Relaxed structures from a DFT study of the reaction SiH2* → SiH* + H* (decomposition of an adsorbed fragment; the group's H moves to a surface Si atom that is bonded to its site) bridging neighbouring atoms of two dimers in one row (Si and Si) on otherwise clean Si(001)-2×1

They can include metastable forms and reference structures, such as a clean host or a free molecule. Learned potentials proposed many of the starting structures, and made any amorphous part.

A slab (H34Si113), relaxed in r2SCAN+rVV10 with the first 64 atoms held:
147
Lattice="15.3748 0 0 0 15.3748 0 0 0 25" pbc="T T F"
H 1.922 0.789 6
H 5.766 0.789 6
H 9.609 0.789 6
H 13.453 0.789 6
H 1.922 3.055 6
H 5.766 3.055 6
H 9.609 3.055 6
H 13.453 3.055 6
H 1.922 4.633 6
H 5.766 4.633 6
H 9.609 4.633 6
H 13.453 4.633 6
H 1.922 6.899 6
H 5.766 6.899 6
H 9.609 6.899 6
H 13.453 6.899 6
H 1.922 8.476 6
H 5.766 8.476 6
H 9.609 8.476 6
H 13.453 8.476 6
H 1.922 10.742 6
H 5.766 10.742 6
H 9.609 10.742 6
H 13.453 10.742 6
H 1.922 12.32 6
H 5.766 12.32 6
H 9.609 12.32 6
H 13.453 12.32 6
H 1.922 14.586 6
H 5.766 14.586 6
H 9.609 14.586 6
H 13.453 14.586 6
Si 1.922 1.922 6.968
Si 5.766 1.922 6.968
Si 9.609 1.922 6.968
Si 13.453 1.922 6.968
Si 1.922 5.766 6.968
Si 5.766 5.766 6.968
Si 9.609 5.766 6.968
Si 13.453 5.766 6.968
Si 1.922 9.609 6.968
Si 5.766 9.609 6.968
Si 9.609 9.609 6.968
Si 13.453 9.609 6.968
Si 1.922 13.453 6.968
Si 5.766 13.453 6.968
Si 9.609 13.453 6.968
Si 13.453 13.453 6.968
Si 0 1.922 8.327
Si 3.844 1.922 8.327
Si 7.687 1.922 8.327
Si 11.531 1.922 8.327
Si 0 5.766 8.327
Si 3.844 5.766 8.327
Si 7.687 5.766 8.327
Si 11.531 5.766 8.327
Si 0 9.609 8.327
Si 3.844 9.609 8.327
Si 7.687 9.609 8.327
Si 11.531 9.609 8.327
Si 0 13.453 8.327
Si 3.844 13.453 8.327
Si 7.687 13.453 8.327
Si 11.531 13.453 8.327
Si 15.314 0.001 9.676
Si 3.906 3.846 9.689
Si 7.667 3.845 9.694
Si 15.341 3.844 9.693
Si 11.561 3.852 9.709
Si 3.862 7.679 9.675
Si 7.651 7.693 9.69
Si 11.58 7.676 9.669
Si 15.328 7.683 9.675
Si 3.897 11.539 9.668
Si 7.663 11.534 9.672
Si 11.602 11.543 9.668
Si 15.361 11.531 9.682
Si 3.867 15.372 9.691
Si 7.626 15.368 9.692
Si 11.529 15.366 9.698
Si 1.891 0.003 10.938
Si 1.945 3.845 10.939
Si 1.902 7.684 10.94
Si 9.634 7.668 10.931
Si 1.953 11.532 10.939
Si 9.643 11.564 10.905
Si 9.603 3.875 11.002
Si 9.565 15.357 10.987
Si 13.425 0.007 11.128
Si 5.739 7.666 11.117
Si 13.454 7.665 11.127
Si 5.775 11.549 11.113
Si 13.481 11.523 11.131
Si 5.795 3.85 11.156
Si 13.459 3.852 11.16
Si 5.744 15.367 11.16
Si 9.717 9.637 12.164
Si 1.913 1.923 12.267
Si 9.577 1.922 12.294
Si 1.915 5.764 12.271
Si 9.6 5.809 12.346
Si 1.946 9.609 12.264
Si 9.523 13.411 12.326
Si 1.916 13.455 12.262
Si 5.735 9.607 12.46
Si 13.501 9.591 12.516
Si 13.483 13.453 12.518
Si 5.759 1.922 12.561
Si 13.443 1.914 12.554
Si 5.774 5.777 12.575
Si 13.421 5.771 12.578
Si 5.762 13.439 12.575
Si 7.842 9.592 13.477
Si 0.099 1.815 13.804
Si 7.776 1.819 13.83
Si 3.727 2.03 13.805
Si 11.408 1.992 13.806
Si 3.734 5.654 13.8
Si 11.388 5.799 13.843
Si 0.095 5.877 13.802
Si 11.508 9.414 13.775
Si 0.131 9.489 13.793
Si 3.761 9.712 13.798
Si 3.724 13.345 13.8
Si 11.457 13.421 13.768
Si 0.111 13.562 13.807
Si 7.767 5.915 13.907
Si 7.752 13.445 13.91
Si 2.845 0 14.539
Si 0.981 3.848 14.536
Si 2.865 7.685 14.534
Si 10.631 11.4 14.528
Si 0.992 11.524 14.529
Si 8.661 3.856 14.585
Si 10.45 15.368 14.556
Si 8.532 7.922 14.994
Si 8.301 11.35 14.969
Si 10.883 3.866 15.142
Si 10.936 7.675 15.235
Si 0.621 0.003 15.267
Si 3.205 3.844 15.263
Si 0.642 7.685 15.263
Si 3.216 11.526 15.254
Si 8.249 15.346 15.268
H 6.182 9.596 16.405
Si 7.673 9.584 16.497
H 8.052 9.651 17.938

A slab (H34Si113), relaxed in r2SCAN+rVV10 with the first 64 atoms held:
147
Lattice="15.3748 0 0 0 15.3748 0 0 0 25" pbc="T T F"
H 1.922 0.789 6
H 5.766 0.789 6
H 9.609 0.789 6
H 13.453 0.789 6
H 1.922 3.055 6
H 5.766 3.055 6
H 9.609 3.055 6
H 13.453 3.055 6
H 1.922 4.633 6
H 5.766 4.633 6
H 9.609 4.633 6
H 13.453 4.633 6
H 1.922 6.899 6
H 5.766 6.899 6
H 9.609 6.899 6
H 13.453 6.899 6
H 1.922 8.476 6
H 5.766 8.476 6
H 9.609 8.476 6
H 13.453 8.476 6
H 1.922 10.742 6
H 5.766 10.742 6
H 9.609 10.742 6
H 13.453 10.742 6
H 1.922 12.32 6
H 5.766 12.32 6
H 9.609 12.32 6
H 13.453 12.32 6
H 1.922 14.586 6
H 5.766 14.586 6
H 9.609 14.586 6
H 13.453 14.586 6
Si 1.922 1.922 6.968
Si 5.766 1.922 6.968
Si 9.609 1.922 6.968
Si 13.453 1.922 6.968
Si 1.922 5.766 6.968
Si 5.766 5.766 6.968
Si 9.609 5.766 6.968
Si 13.453 5.766 6.968
Si 1.922 9.609 6.968
Si 5.766 9.609 6.968
Si 9.609 9.609 6.968
Si 13.453 9.609 6.968
Si 1.922 13.453 6.968
Si 5.766 13.453 6.968
Si 9.609 13.453 6.968
Si 13.453 13.453 6.968
Si 0 1.922 8.327
Si 3.844 1.922 8.327
Si 7.687 1.922 8.327
Si 11.531 1.922 8.327
Si 0 5.766 8.327
Si 3.844 5.766 8.327
Si 7.687 5.766 8.327
Si 11.531 5.766 8.327
Si 0 9.609 8.327
Si 3.844 9.609 8.327
Si 7.687 9.609 8.327
Si 11.531 9.609 8.327
Si 0 13.453 8.327
Si 3.844 13.453 8.327
Si 7.687 13.453 8.327
Si 11.531 13.453 8.327
Si 15.308 0 9.681
Si 3.905 3.845 9.687
Si 7.667 3.846 9.692
Si 15.344 3.844 9.69
Si 11.564 3.852 9.706
Si 3.859 7.68 9.675
Si 7.64 7.686 9.679
Si 11.574 7.673 9.666
Si 15.323 7.683 9.677
Si 3.9 11.54 9.668
Si 7.671 11.536 9.677
Si 11.605 11.543 9.668
Si 15.365 11.534 9.682
Si 3.867 15.372 9.695
Si 7.628 15.37 9.694
Si 11.526 15.367 9.702
Si 1.888 0.002 10.939
Si 1.944 3.843 10.939
Si 1.898 7.687 10.94
Si 9.616 7.656 10.911
Si 1.957 11.533 10.939
Si 9.653 11.568 10.912
Si 9.606 3.868 10.997
Si 9.562 15.347 10.995
Si 13.419 0.004 11.139
Si 5.737 7.671 11.116
Si 13.444 7.673 11.13
Si 13.487 11.535 11.129
Si 5.778 11.555 11.113
Si 5.793 3.845 11.152
Si 13.463 3.847 11.154
Si 5.747 15.364 11.164
Si 9.718 9.612 12.124
Si 1.914 1.922 12.268
Si 9.584 1.92 12.288
Si 1.914 5.764 12.266
Si 9.589 5.808 12.34
Si 1.948 9.61 12.265
Si 9.543 13.412 12.343
Si 1.918 13.455 12.266
Si 5.743 9.615 12.46
Si 13.504 9.604 12.512
Si 13.463 13.453 12.541
Si 5.761 1.921 12.562
Si 13.44 1.919 12.559
Si 5.759 5.773 12.564
Si 13.437 5.769 12.569
Si 5.776 13.438 12.586
Si 7.861 9.62 13.463
Si 11.472 9.597 13.709
Si 0.098 1.815 13.806
Si 7.78 1.814 13.831
Si 3.728 2.03 13.805
Si 11.405 2.013 13.811
Si 3.727 5.655 13.799
Si 11.402 5.717 13.832
Si 0.102 5.876 13.805
Si 0.132 9.499 13.792
Si 3.767 9.718 13.8
Si 3.731 13.345 13.802
Si 11.435 13.401 13.797
Si 0.107 13.561 13.807
Si 7.749 5.888 13.893
Si 7.772 13.43 13.924
Si 2.848 -0.001 14.541
Si 0.985 3.845 14.538
Si 2.867 7.693 14.531
Si 0.999 11.531 14.532
Si 10.489 0.003 14.562
Si 8.673 3.845 14.583
Si 10.808 7.717 14.91
Si 10.752 11.464 14.915
Si 8.428 7.918 14.986
Si 8.363 11.342 14.981
Si 10.893 3.852 15.216
Si 0.623 0.002 15.265
Si 3.209 3.844 15.265
Si 0.644 7.691 15.26
Si 3.223 11.529 15.259
Si 8.281 15.347 15.26
H 6.144 9.59 16.388
Si 7.634 9.614 16.493
H 8.002 9.614 17.938

A slab (H34Si113), relaxed in r2SCAN+rVV10 with the first 64 atoms held:
147
Lattice="15.3748 0 0 0 15.3748 0 0 0 25" pbc="T T F"
H 1.922 0.789 6
H 5.766 0.789 6
H 9.609 0.789 6
H 13.453 0.789 6
H 1.922 3.055 6
H 5.766 3.055 6
H 9.609 3.055 6
H 13.453 3.055 6
H 1.922 4.633 6
H 5.766 4.633 6
H 9.609 4.633 6
H 13.453 4.633 6
H 1.922 6.899 6
H 5.766 6.899 6
H 9.609 6.899 6
H 13.453 6.899 6
H 1.922 8.476 6
H 5.766 8.476 6
H 9.609 8.476 6
H 13.453 8.476 6
H 1.922 10.742 6
H 5.766 10.742 6
H 9.609 10.742 6
H 13.453 10.742 6
H 1.922 12.32 6
H 5.766 12.32 6
H 9.609 12.32 6
H 13.453 12.32 6
H 1.922 14.586 6
H 5.766 14.586 6
H 9.609 14.586 6
H 13.453 14.586 6
Si 1.922 1.922 6.968
Si 5.766 1.922 6.968
Si 9.609 1.922 6.968
Si 13.453 1.922 6.968
Si 1.922 5.766 6.968
Si 5.766 5.766 6.968
Si 9.609 5.766 6.968
Si 13.453 5.766 6.968
Si 1.922 9.609 6.968
Si 5.766 9.609 6.968
Si 9.609 9.609 6.968
Si 13.453 9.609 6.968
Si 1.922 13.453 6.968
Si 5.766 13.453 6.968
Si 9.609 13.453 6.968
Si 13.453 13.453 6.968
Si 0 1.922 8.327
Si 3.844 1.922 8.327
Si 7.687 1.922 8.327
Si 11.531 1.922 8.327
Si 0 5.766 8.327
Si 3.844 5.766 8.327
Si 7.687 5.766 8.327
Si 11.531 5.766 8.327
Si 0 9.609 8.327
Si 3.844 9.609 8.327
Si 7.687 9.609 8.327
Si 11.531 9.609 8.327
Si 0 13.453 8.327
Si 3.844 13.453 8.327
Si 7.687 13.453 8.327
Si 11.531 13.453 8.327
Si 3.875 0 9.696
Si 15.322 0 9.676
Si 3.899 3.847 9.683
Si 7.652 3.847 9.683
Si 11.557 3.848 9.705
Si 15.34 3.843 9.693
Si 3.868 7.68 9.68
Si 7.657 7.686 9.691
Si 11.58 7.684 9.673
Si 15.332 7.686 9.672
Si 3.878 11.537 9.66
Si 7.659 11.53 9.67
Si 11.583 11.535 9.685
Si 15.341 11.533 9.688
Si 7.649 15.373 9.697
Si 11.555 15.368 9.69
Si 1.897 0.002 10.942
Si 1.942 3.844 10.939
Si 1.904 7.685 10.941
Si 9.631 7.662 10.943
Si 1.939 11.533 10.935
Si 9.614 11.527 10.935
Si 9.586 3.86 10.976
Si 9.602 15.356 10.978
Si 13.444 -0.001 11.132
Si 5.781 3.858 11.146
Si 5.75 7.663 11.124
Si 13.461 7.685 11.122
Si 5.76 11.549 11.086
Si 5.764 0.01 11.159
Si 13.454 3.845 11.156
Si 13.465 11.534 11.154
Si 9.762 9.595 12.219
Si 1.92 1.924 12.27
Si 9.602 1.921 12.284
Si 1.925 5.764 12.27
Si 9.597 5.778 12.326
Si 1.938 9.612 12.261
Si 9.617 13.417 12.301
Si 1.913 13.452 12.264
Si 5.711 9.622 12.448
Si 13.452 5.778 12.548
Si 13.479 9.595 12.536
Si 5.739 13.436 12.539
Si 5.77 1.942 12.563
Si 13.448 1.912 12.552
Si 5.786 5.773 12.584
Si 13.443 13.466 12.555
Si 7.811 9.619 13.507
Si 0.103 1.814 13.803
Si 11.419 1.834 13.805
Si 3.737 2.042 13.806
Si 7.794 2.06 13.826
Si 3.743 5.654 13.802
Si 0.107 5.882 13.8
Si 11.443 5.908 13.82
Si 0.124 9.5 13.792
Si 11.478 9.508 13.799
Si 3.751 9.724 13.799
Si 3.723 13.343 13.799
Si 7.753 13.39 13.817
Si 11.411 13.501 13.811
Si 0.1 13.564 13.803
Si 7.809 5.751 13.877
Si 2.86 0.007 14.534
Si 0.979 3.848 14.536
Si 10.565 3.882 14.542
Si 2.87 7.688 14.528
Si 0.993 11.533 14.531
Si 8.692 0.033 14.568
Si 8.648 7.767 14.866
Si 8.536 11.437 14.905
Si 10.926 11.49 14.946
Si 10.907 15.363 15.212
Si 0.639 0.001 15.257
Si 3.203 3.849 15.266
Si 8.348 3.879 15.257
Si 0.65 7.694 15.257
Si 11.004 7.725 15.3
Si 3.221 11.532 15.266
H 6.126 9.597 15.916
Si 7.628 9.569 15.992
H 11.354 11.482 16.375

A slab (H34Si113), relaxed in r2SCAN+rVV10 with the first 64 atoms held:
147
Lattice="15.3748 0 0 0 15.3748 0 0 0 25" pbc="T T F"
H 1.922 0.789 6
H 5.766 0.789 6
H 9.609 0.789 6
H 13.453 0.789 6
H 1.922 3.055 6
H 5.766 3.055 6
H 9.609 3.055 6
H 13.453 3.055 6
H 1.922 4.633 6
H 5.766 4.633 6
H 9.609 4.633 6
H 13.453 4.633 6
H 1.922 6.899 6
H 5.766 6.899 6
H 9.609 6.899 6
H 13.453 6.899 6
H 1.922 8.476 6
H 5.766 8.476 6
H 9.609 8.476 6
H 13.453 8.476 6
H 1.922 10.742 6
H 5.766 10.742 6
H 9.609 10.742 6
H 13.453 10.742 6
H 1.922 12.32 6
H 5.766 12.32 6
H 9.609 12.32 6
H 13.453 12.32 6
H 1.922 14.586 6
H 5.766 14.586 6
H 9.609 14.586 6
H 13.453 14.586 6
Si 1.922 1.922 6.968
Si 5.766 1.922 6.968
Si 9.609 1.922 6.968
Si 13.453 1.922 6.968
Si 1.922 5.766 6.968
Si 5.766 5.766 6.968
Si 9.609 5.766 6.968
Si 13.453 5.766 6.968
Si 1.922 9.609 6.968
Si 5.766 9.609 6.968
Si 9.609 9.609 6.968
Si 13.453 9.609 6.968
Si 1.922 13.453 6.968
Si 5.766 13.453 6.968
Si 9.609 13.453 6.968
Si 13.453 13.453 6.968
Si 0 1.922 8.327
Si 3.844 1.922 8.327
Si 7.687 1.922 8.327
Si 11.531 1.922 8.327
Si 0 5.766 8.327
Si 3.844 5.766 8.327
Si 7.687 5.766 8.327
Si 11.531 5.766 8.327
Si 0 9.609 8.327
Si 3.844 9.609 8.327
Si 7.687 9.609 8.327
Si 11.531 9.609 8.327
Si 0 13.453 8.327
Si 3.844 13.453 8.327
Si 7.687 13.453 8.327
Si 11.531 13.453 8.327
Si 3.867 -0.001 9.691
Si 15.314 0.002 9.678
Si 3.91 3.846 9.687
Si 7.676 3.844 9.692
Si 11.576 3.849 9.701
Si 15.349 3.844 9.69
Si 3.854 7.682 9.676
Si 7.643 7.689 9.681
Si 11.568 7.682 9.677
Si 15.319 7.685 9.676
Si 3.889 11.54 9.665
Si 7.668 11.532 9.676
Si 11.59 11.534 9.682
Si 15.352 11.532 9.683
Si 7.633 15.371 9.691
Si 11.539 15.369 9.694
Si 1.892 0.003 10.94
Si 1.95 3.844 10.938
Si 1.894 7.685 10.942
Si 9.606 7.662 10.936
Si 1.947 11.534 10.936
Si 9.63 11.521 10.939
Si 9.622 3.852 10.986
Si 9.576 15.348 10.978
Si 13.429 0.006 11.133
Si 5.737 7.672 11.11
Si 13.446 7.678 11.135
Si 13.477 11.525 11.14
Si 5.771 11.56 11.1
Si 5.748 0.003 11.155
Si 5.802 3.85 11.15
Si 13.471 3.852 11.155
Si 9.76 9.585 12.222
Si 1.923 1.924 12.268
Si 9.6 1.908 12.29
Si 1.923 5.764 12.27
Si 9.643 5.784 12.319
Si 1.938 9.613 12.262
Si 9.567 13.41 12.303
Si 1.92 13.454 12.264
Si 5.71 9.622 12.446
Si 13.479 9.599 12.538
Si 13.467 13.458 12.531
Si 5.77 1.929 12.564
Si 13.451 1.92 12.553
Si 5.768 5.782 12.561
Si 13.434 5.772 12.567
Si 5.762 13.447 12.562
Si 7.808 9.642 13.505
Si 0.107 1.819 13.803
Si 7.795 1.829 13.826
Si 3.736 2.036 13.807
Si 11.426 2.019 13.815
Si 3.739 5.657 13.802
Si 11.416 5.821 13.839
Si 0.102 5.878 13.8
Si 7.789 5.87 13.848
Si 0.124 9.5 13.793
Si 11.478 9.494 13.801
Si 3.752 9.725 13.799
Si 3.73 13.349 13.799
Si 11.436 13.402 13.769
Si 0.108 13.563 13.804
Si 7.776 13.506 13.856
Si 2.853 0.006 14.538
Si 0.989 3.852 14.537
Si 2.869 7.691 14.529
Si 0.999 11.531 14.531
Si 10.498 0.013 14.551
Si 8.72 3.849 14.573
Si 8.722 7.803 14.889
Si 8.464 11.473 14.883
Si 10.852 11.454 14.957
Si 10.934 3.893 15.169
Si 0.629 0.004 15.261
Si 3.214 3.848 15.268
Si 0.648 7.691 15.255
Si 11.065 7.688 15.276
Si 3.226 11.536 15.263
Si 8.287 15.366 15.261
H 6.129 9.514 15.898
Si 7.629 9.566 15.987
H 11.308 11.495 16.376
